Relaxed point defects in Mg2Sn2As3P (C2)

Each is one defect in a periodic cell, named by the atoms that it adds and removes. Nearby atoms may have rearranged, and its site needn't be the most stable one. Unless it was free, the lattice is the bulk crystal's, which may come from another functional.

One interstitial H atom (As12HMg8P4Sn8), relaxed in r2SCAN+rVV10 with the lattice free:
33
Lattice="2.7812 -6.0587 -5.3323 2.7833 6.0656 -5.3389 2.2803 -0.0116 21.2607" pbc="T T T"
P 4.203 -1.736 -7.907
Mg 4.767 0.151 -6.165
As 2.773 -4.483 -5.252
As 5.383 -1.427 -4.134
Sn 3.607 3.121 -3.392
Sn 3.381 -2.882 -3.294
Sn 6.097 0.081 -2.092
As 4.09 1.57 -1.357
As 4.066 -4.45 -1.328
Mg 2.013 0.097 -0.753
Mg 4.798 -2.985 0.701
Mg 4.637 3.063 0.705
As 2.818 -1.386 1.236
P 5.295 1.576 2.656
Sn 3.324 0.117 3.3
As 3.829 -1.436 5.342
As 3.975 4.629 5.273
As 6.526 1.59 6.669
Sn 4.504 0.093 7.347
P 2.519 1.531 7.981
As 5.19 -1.415 9.384
As 4.994 4.666 9.417
Mg 3.177 -2.998 9.937
Mg 3.014 3.065 9.938
Mg 5.779 0.211 11.37
H 6.013 -1.794 11.996
As 3.715 1.615 11.993
Sn 1.69 0.092 12.68
Sn 4.437 3.18 13.951
Sn 4.235 -2.94 14.068
As 5.048 1.579 15.909
Mg 3.022 0.098 16.728
P 3.655 -1.479 18.615

One interstitial Ag atom (AgAs24Mg16P8Sn16), relaxed in r2SCAN+rVV10 with the lattice free:
65
Lattice="-0.0042 -12.1295 0.0159 -10.5549 -6.0614 -5.3839 -5.133 -12.1101 -16.1204" pbc="T T T"
Sn -15.049 -27.183 -19.477
P -10.408 -22.72 -18.79
Sn -12.403 -18.061 -18.255
Sn -12.388 -24.172 -18.159
As -14.406 -22.668 -17.468
As -7.78 -25.706 -17.445
As -7.786 -19.625 -17.44
Mg -9.788 -21.189 -16.863
Mg -9.784 -15.135 -16.882
As -11.8 -19.568 -16.157
As -11.781 -25.731 -16.141
Mg -7.11 -18.164 -15.39
Mg -7.04 -12.151 -15.415
As -9.068 -22.721 -14.766
As -9.095 -16.579 -14.81
Ag -11.172 -21.189 -14.094
Sn -11.142 -18.023 -14.112
Sn -4.509 -15.078 -14.099
Sn -11.143 -12.148 -14.091
P -6.458 -19.66 -13.438
P -6.48 -13.628 -13.427
Sn -8.448 -15.085 -12.77
Sn -8.362 -21.144 -12.719
As -10.444 -19.599 -12.057
As -3.862 -10.523 -12.099
As -10.478 -13.615 -12.049
Mg -5.849 -18.171 -11.462
Mg -5.837 -12.117 -11.484
As -7.839 -16.625 -10.745
As -7.826 -10.578 -10.724
Mg -3.235 -15.152 -10.023
Mg -9.82 -12.121 -10.013
Mg -3.203 -9.082 -10.022
Mg -9.813 -18.146 -9.945
As -5.218 -19.665 -9.412
As -11.84 -16.611 -9.416
As -5.212 -13.588 -9.41
As -11.825 -10.571 -9.425
Sn -7.235 -15.085 -8.714
Sn -7.216 -9.031 -8.705
P -9.208 -13.633 -8.065
P -2.584 -10.572 -8.054
P -9.205 -7.592 -8.076
P -2.577 -16.715 -8.045
Sn -4.608 -18.145 -7.368
Sn -11.188 -15.073 -7.406
Sn -4.548 -12.047 -7.404
Sn -11.18 -9.035 -7.414
As -6.608 -16.603 -6.686
As -6.568 -10.553 -6.688
Mg -8.605 -18.183 -6.122
Mg -8.578 -12.118 -6.117
Mg -1.96 -9.086 -6.089
Mg -1.967 -15.158 -6.047
As -3.919 -13.569 -5.369
As -3.933 -7.536 -5.354
Mg -5.888 -15.136 -4.652
Mg -5.896 -9.102 -4.625
As -7.897 -13.586 -4.064
As -7.92 -7.545 -4.106
Sn -3.298 -12.052 -3.33
Sn -3.304 -5.995 -3.347
P -5.258 -4.517 -2.725
As -0.007 -10.539 0.006
As -0.003 -4.501 0

One interstitial Ni atom (As24Mg16NiP8Sn16), relaxed in r2SCAN+rVV10 with the lattice free:
65
Lattice="0.0066 12.0845 -0.0097 10.5087 -6.0408 5.3838 15.9064 -12.0715 -5.3262" pbc="T T T"
Mg 13.951 -6.029 -4.612
Mg 13.928 -0.028 -4.602
Ni 14.322 -9.176 -3.974
Sn 16.528 -2.954 -3.313
Sn 16.668 -8.946 -3.195
P 14.558 -1.515 -2.654
P 14.577 -7.48 -2.627
Sn 19.219 -12.04 -1.978
Sn 12.6 -9.013 -1.978
Sn 19.21 -5.95 -1.993
Sn 12.581 -2.959 -2.019
As 10.568 -7.52 -1.323
As 23.771 -7.492 -1.299
As 17.177 -4.478 -1.302
As 10.569 -1.459 -1.321
As 3.967 7.597 -1.323
As 17.227 -10.547 -1.24
Mg 21.811 -15.107 -0.692
Mg 21.771 -9.052 -0.706
Mg 15.175 -6.019 -0.667
Mg 8.562 -3.013 -0.738
Mg 15.178 0.021 -0.728
Mg 8.57 3.016 -0.742
As 19.833 -13.568 0.043
As 19.805 -7.492 0.023
As 13.194 -4.473 0.019
As 6.594 -1.459 0.004
As 13.21 1.555 0.04
As 6.613 4.582 -0.01
As 26.338 -16.49 0.078
Mg 11.238 -6.056 0.732
Mg 4.626 -3.014 0.732
Mg 11.232 0.003 0.734
Mg 4.665 3.001 0.719
Mg 17.857 -9.054 0.793
Mg 17.848 -3.018 0.758
As 22.442 -10.519 1.346
As 9.235 -4.491 1.299
As 22.464 -4.49 1.344
As 2.619 -1.456 1.32
As 15.846 -1.454 1.331
As 9.233 1.56 1.32
As 2.703 4.604 1.298
As 15.835 -7.511 1.36
Sn 13.829 -2.945 2.036
Sn 7.226 0.059 2.033
Sn 7.228 6.11 2.015
Sn 20.439 -12.024 2.057
Sn 13.815 -8.993 2.067
Sn 20.417 -5.969 2.055
P 18.465 -10.585 2.718
P 11.843 -7.537 2.708
P 18.429 -4.535 2.71
P 11.863 -1.497 2.68
P 5.255 1.501 2.678
P 5.267 7.567 2.67
Sn 9.898 -2.957 3.299
Sn 9.882 3.089 3.329
Sn 16.453 -5.974 3.374
Sn 16.492 0.064 3.351
As 7.899 -1.472 4.044
As 14.42 -4.482 4.062
Mg 12.462 0.005 4.633
Mg 12.398 -6.03 4.679
As 10.504 1.57 5.36

One interstitial Na atom (As24Mg16NaP8Sn16), relaxed in r2SCAN+rVV10 with the lattice free:
65
Lattice="-0.0117 -12.1132 -0.0048 -10.5589 -6.0689 -5.3897 15.9989 12.1266 -5.3629" pbc="T T T"
As 5.426 -4.507 -10.73
Mg 3.458 0.06 -10.066
Mg 3.436 -6.052 -10.019
As 1.429 1.563 -9.4
Sn 6.095 -2.954 -8.74
Sn -0.592 0.049 -8.727
Sn 6.062 3.118 -8.727
P -2.568 -10.603 -8.066
P 4.069 -7.561 -8.069
P -2.526 -4.585 -8.065
P 4.207 -1.387 -8.108
P 10.699 1.545 -8.038
Sn 2.257 -2.825 -7.489
Sn 8.72 0.079 -7.457
Sn 2.097 -9.008 -7.404
Sn -4.522 -6.022 -7.415
Sn 8.742 6.113 -7.408
As 0.072 -7.492 -6.717
As -6.537 -4.527 -6.711
Na 0.055 -4.508 -6.655
As 6.694 -4.511 -6.73
As 0.06 -1.502 -6.713
As 13.337 -1.451 -6.698
As 6.738 1.597 -6.707
As 13.353 4.604 -6.693
Mg -1.919 -9.088 -6.12
Mg 4.676 -6.054 -6.117
Mg -2.166 -2.897 -6.07
Mg 4.734 0.064 -6.084
Mg 11.342 3.043 -6.087
Mg 11.38 9.045 -6.127
As 9.289 -1.587 -5.525
As -3.915 -7.565 -5.398
As 2.712 -4.45 -5.395
As 2.713 1.566 -5.371
As 9.355 4.593 -5.371
As -4.071 -13.491 -5.35
Mg -5.907 -9.094 -4.652
Mg 0.722 0.005 -4.669
Mg -5.918 -3.073 -4.635
Mg 7.32 -3.077 -4.648
Mg 7.397 3.029 -4.616
Mg 0.801 -6.162 -4.475
As -7.903 -13.586 -4.101
As -7.91 -7.527 -4.07
As 5.362 -7.52 -4.053
As -1.273 -4.489 -4.078
As 5.366 -1.457 -4.056
As -1.286 -10.55 -4.048
As 11.988 1.571 -4.028
Sn 9.934 -0.074 -3.537
Sn -3.291 -6.028 -3.378
Sn 3.322 -2.924 -3.351
Sn -3.319 -12.016 -3.325
Sn 3.363 -9.046 -3.337
P -5.265 -4.582 -2.702
P 1.357 -1.47 -2.704
P 1.391 -7.642 -2.588
Sn 5.98 -5.947 -2.055
Sn -0.612 -2.931 -2.057
Sn -0.639 -9.051 -2.009
As 3.967 -4.458 -1.344
Mg 1.974 -6.02 -0.725
Mg 1.984 0.014 -0.734
As -0.001 -4.455 -0.018

One interstitial Co atom (As24CoMg16P8Sn16, net moment 1 μB), relaxed in r2SCAN+rVV10 with the lattice free:
65
Lattice="0.0055 12.09 0.0035 10.5133 -6.0387 5.3813 -5.1094 12.0831 -16.0989" pbc="T T T"
Sn -4.346 15.224 -13.944
Sn -1.791 12.11 -12.751
Sn -1.801 18.211 -12.765
As -3.82 19.703 -12.069
As 2.803 10.609 -12.047
As -3.773 13.607 -12.004
Mg 0.808 9.042 -11.473
Mg 0.743 15.103 -11.474
As 5.302 7.69 -10.695
As -1.167 10.588 -10.727
As -1.205 16.682 -10.738
Mg -3.175 9.074 -10.006
Mg 3.451 12.096 -9.992
Mg -3.159 15.12 -9.983
Mg 3.432 18.045 -10.036
As 1.484 7.572 -9.435
As 1.434 13.645 -9.419
Co 3.77 8.993 -9.309
Sn -0.592 6.121 -8.711
Sn -0.583 12.152 -8.72
Sn 6.029 15.176 -8.701
P -2.556 13.589 -8.059
P 4.103 10.676 -7.962
P 4.058 16.617 -8.044
Sn 2.055 9.146 -7.37
Sn 2.081 15.173 -7.403
As 0.064 4.582 -6.705
As 0.026 10.617 -6.707
Mg 4.66 6.079 -6.122
Mg 4.691 12.152 -6.015
As 2.694 7.624 -5.353
As 2.688 13.667 -5.357
Mg 0.734 6.046 -4.651
Mg 0.735 12.073 -4.656
As 5.328 4.598 -4.063
As -1.273 7.595 -4.068
As -1.274 13.636 -4.109
As 5.332 10.619 -4.017
Sn 3.316 3.106 -3.344
Sn 3.303 9.144 -3.32
P 7.92 1.508 -2.68
P 1.347 4.546 -2.698
P 1.335 10.603 -2.671
Sn -0.619 3.072 -2.104
Sn -0.628 9.129 -2.061
Sn 5.945 0.069 -2.008
Sn 5.975 6.114 -2.042
As 3.91 1.563 -1.323
As 3.959 7.602 -1.322
Mg 8.567 9.085 -0.753
Mg 8.551 3.011 -0.74
Mg 1.947 6.047 -0.742
Mg 1.876 12.128 -0.699
As 6.599 -1.454 0.007
As 6.602 4.59 -0.019
Mg 4.665 3.002 0.719
Mg 4.628 9.082 0.72
As 2.619 -1.445 1.308
As 2.709 4.605 1.301
Sn 7.232 0.062 2.041
Sn 7.223 6.12 2
P 5.256 1.502 2.679
P 5.268 7.578 2.668
As 7.851 4.564 3.996
As 10.506 1.583 5.363
